Relaxed structures: I4/mmm Hf3Te2(001) on C2/m AlNbO4(001)

5 cells of Hf3Te2(001) on 3 of AlNbO4(001), with [120] along [1-30]; the film is strained by +4.0% and −3.2% in the plane and +0.1% along its normal. The learned potential PET-MAD placed the film on the substrate, for up to three pairs of terminations. DFT then relaxed up to 6 Å on each side of the interface, with the rest of the substrate held and the rest of the film rigid, and the same atoms of each slab alone.

The interface (18 Al, 30 Hf, 18 Nb, 72 O and 20 Te atoms), relaxed in r2SCAN+rVV10:
158
Lattice="-5.6323 -6.0536 0 5.6323 -6.0536 0 0 0 50.4" pbc="T T F"
O -1.879 -10.065 7.676
O 1.876 -10.065 7.676
O -0.001 -4.011 7.676
O -3.755 -7.833 7.809
O 0 -7.834 7.809
O 3.755 -7.834 7.809
O -1.877 -6.278 7.932
O 1.878 -6.278 7.932
O 0 -0.225 7.932
Al -1.877 -8.267 8.057
Al 1.878 -8.267 8.057
Al 0.001 -2.213 8.057
Nb -3.755 -5.75 8.323
Nb -0.001 -5.75 8.323
Nb 3.754 -5.75 8.323
O -1.879 -8.369 9.847
O 1.876 -8.369 9.847
O -0.001 -2.315 9.847
O -3.756 -5.618 10.112
O -0.001 -5.618 10.112
O 3.754 -5.618 10.112
Nb -1.88 -8.224 11.629
Nb 1.875 -8.224 11.629
Nb -0.003 -2.171 11.629
O -3.756 -7.699 11.828
O -0.002 -7.699 11.828
O 3.753 -7.699 11.828
Al -3.755 -5.762 11.962
Al 0 -5.762 11.962
Al 3.755 -5.762 11.962
O -1.879 -9.992 12.217
O 1.876 -9.992 12.217
O -1.877 -6.107 12.186
O 1.878 -6.106 12.186
O -0.001 -3.939 12.217
O 0.001 -0.053 12.186
O -1.877 -8.058 13.912
O 1.877 -8.058 13.912
O -3.755 -5.881 13.943
O 0 -5.881 13.943
O 3.755 -5.881 13.943
O 0 -2.005 13.912
Al -1.877 -6.231 14.154
Al 1.877 -6.231 14.154
Al 0 -0.178 14.154
O 0 -10.35 14.322
O -1.877 -4.296 14.322
O 1.877 -4.296 14.322
Nb -1.877 -9.824 14.528
Nb 1.877 -9.824 14.528
Nb 0 -3.77 14.528
O -1.877 -6.386 15.98
O 1.877 -6.386 15.98
O 0 -0.332 15.98
O -1.877 -9.683 16.316
O 1.877 -9.683 16.316
O 0 -3.629 16.316
Nb -1.877 -6.245 17.767
Nb 1.877 -6.245 17.767
Nb 0 -0.191 17.767
O -3.755 -5.719 17.974
O 0 -5.719 17.974
O 3.755 -5.719 17.974
Al -1.877 -9.837 18.142
Al 1.877 -9.837 18.142
Al 0 -3.784 18.142
O 0 -10.188 18.352
O -1.877 -8.01 18.384
O 1.877 -8.01 18.384
O -1.877 -4.134 18.352
O 1.877 -4.134 18.352
O 0 -1.957 18.384
O -1.876 -9.959 20.111
O 1.876 -9.957 20.109
O -1.879 -6.074 20.067
O 1.878 -6.075 20.07
O 0 -3.906 20.112
O 0.001 -0.019 20.066
Al 0 -10.304 20.335
Al -1.879 -4.252 20.333
Al 1.879 -4.253 20.338
O 0 -8.369 20.471
O -1.877 -2.318 20.47
O 1.878 -2.321 20.466
Nb -1.878 -7.845 20.668
Nb 1.878 -7.845 20.672
Nb 0.001 -1.792 20.661
O 0.005 -10.443 22.178
O -1.896 -4.399 22.172
O 1.89 -4.402 22.182
O -1.886 -7.7 22.449
O 0.012 -1.644 22.44
O 1.879 -7.702 22.454
Nb -0.001 -10.31 23.965
Nb -1.882 -4.26 23.959
Nb 1.879 -4.265 23.971
Al -1.881 -7.805 24.248
Al 0 -1.754 24.235
O -1.878 -9.776 24.335
Al 1.878 -7.806 24.257
O -0.001 -3.737 24.298
O 1.876 -9.785 24.354
O 0.001 -8.231 24.477
O -1.868 -2.18 24.467
O 1.873 -2.181 24.498
O -0.014 -12.055 24.6
O -1.885 -5.998 24.61
O 1.875 -6.002 24.631
Te 2.505 -8.387 27.686
Te -0.869 -7.179 27.694
Te -4.244 -5.964 27.686
Te 3.642 -4.759 27.683
Te 0.247 -3.541 27.688
Hf 0.254 -9.601 29.02
Hf -3.124 -8.386 29.013
Hf 1.38 -5.963 29.008
Hf -2 -4.757 29.016
Hf -0.87 -1.117 29.009
Hf 2.505 -8.382 30.693
Hf -0.874 -7.175 30.697
Hf -4.251 -5.966 30.694
Hf 3.631 -4.753 30.693
Hf 0.254 -3.541 30.692
Hf 0.254 -9.597 32.39
Hf -3.126 -8.386 32.39
Hf 1.38 -5.964 32.39
Hf -2 -4.754 32.39
Hf -0.873 -1.122 32.39
Te 2.508 -8.388 33.706
Te -0.872 -7.177 33.706
Te -4.251 -5.966 33.706
Te 3.634 -4.756 33.706
Te 0.255 -3.545 33.706
Te 0.255 -9.597 36.81
Te -3.124 -8.387 36.81
Te 1.382 -5.965 36.81
Te -1.998 -4.755 36.81
Te -0.871 -1.122 36.81
Hf 2.508 -8.384 38.126
Hf -0.871 -7.174 38.126
Hf -4.251 -5.963 38.126
Hf 3.634 -4.752 38.126
Hf 0.255 -3.542 38.126
Hf 0.255 -9.596 39.818
Hf -3.124 -8.385 39.818
Hf 1.382 -5.964 39.818
Hf -1.998 -4.753 39.818
Hf -0.871 -1.121 39.818
Hf 2.508 -8.389 41.496
Hf -0.872 -7.178 41.496
Hf -4.251 -5.968 41.496
Hf 3.634 -4.757 41.496
Hf 0.255 -3.546 41.496
Te 0.258 -9.602 42.817
Te -3.121 -8.392 42.817
Te 1.385 -5.97 42.817
Te -1.995 -4.759 42.817
Te -0.868 -1.127 42.817

The strained slab of I4/mmm Hf3Te2(001) alone (30 Hf and 20 Te atoms), relaxed in r2SCAN+rVV10:
50
Lattice="-5.6323 -6.0536 0 5.6323 -6.0536 0 0 0 28.8" pbc="T T F"
Te 2.512 -8.384 6.825
Te -0.867 -7.173 6.825
Te -4.247 -5.963 6.825
Te 3.639 -4.752 6.825
Te 0.259 -3.541 6.825
Hf 0.259 -9.595 8.156
Hf -3.12 -8.384 8.156
Hf 1.386 -5.962 8.156
Hf -1.994 -4.752 8.156
Hf -0.867 -1.12 8.156
Hf 2.512 -8.383 9.835
Hf -0.867 -7.172 9.835
Hf -4.247 -5.961 9.835
Hf 3.638 -4.751 9.835
Hf 0.259 -3.54 9.835
Hf 0.259 -9.593 11.532
Hf -3.12 -8.383 11.532
Hf 1.385 -5.961 11.532
Hf -1.994 -4.75 11.532
Hf -0.867 -1.118 11.532
Te 2.513 -8.384 12.848
Te -0.866 -7.174 12.848
Te -4.246 -5.963 12.848
Te 3.639 -4.752 12.848
Te 0.26 -3.542 12.848
Te 0.261 -9.594 15.952
Te -3.119 -8.383 15.952
Te 1.387 -5.962 15.952
Te -1.992 -4.751 15.952
Te -0.866 -1.119 15.952
Hf 2.513 -8.381 17.268
Hf -0.866 -7.17 17.268
Hf -4.245 -5.96 17.268
Hf 3.64 -4.749 17.268
Hf 0.26 -3.538 17.268
Hf 0.261 -9.593 18.96
Hf -3.119 -8.382 18.96
Hf 1.387 -5.96 18.96
Hf -1.992 -4.75 18.96
Hf -0.866 -1.118 18.96
Hf 2.513 -8.386 20.638
Hf -0.866 -7.175 20.638
Hf -4.245 -5.964 20.638
Hf 3.64 -4.754 20.638
Hf 0.261 -3.543 20.638
Te 0.264 -9.599 21.959
Te -3.116 -8.388 21.959
Te 1.39 -5.967 21.959
Te -1.989 -4.756 21.959
Te -0.863 -1.124 21.959
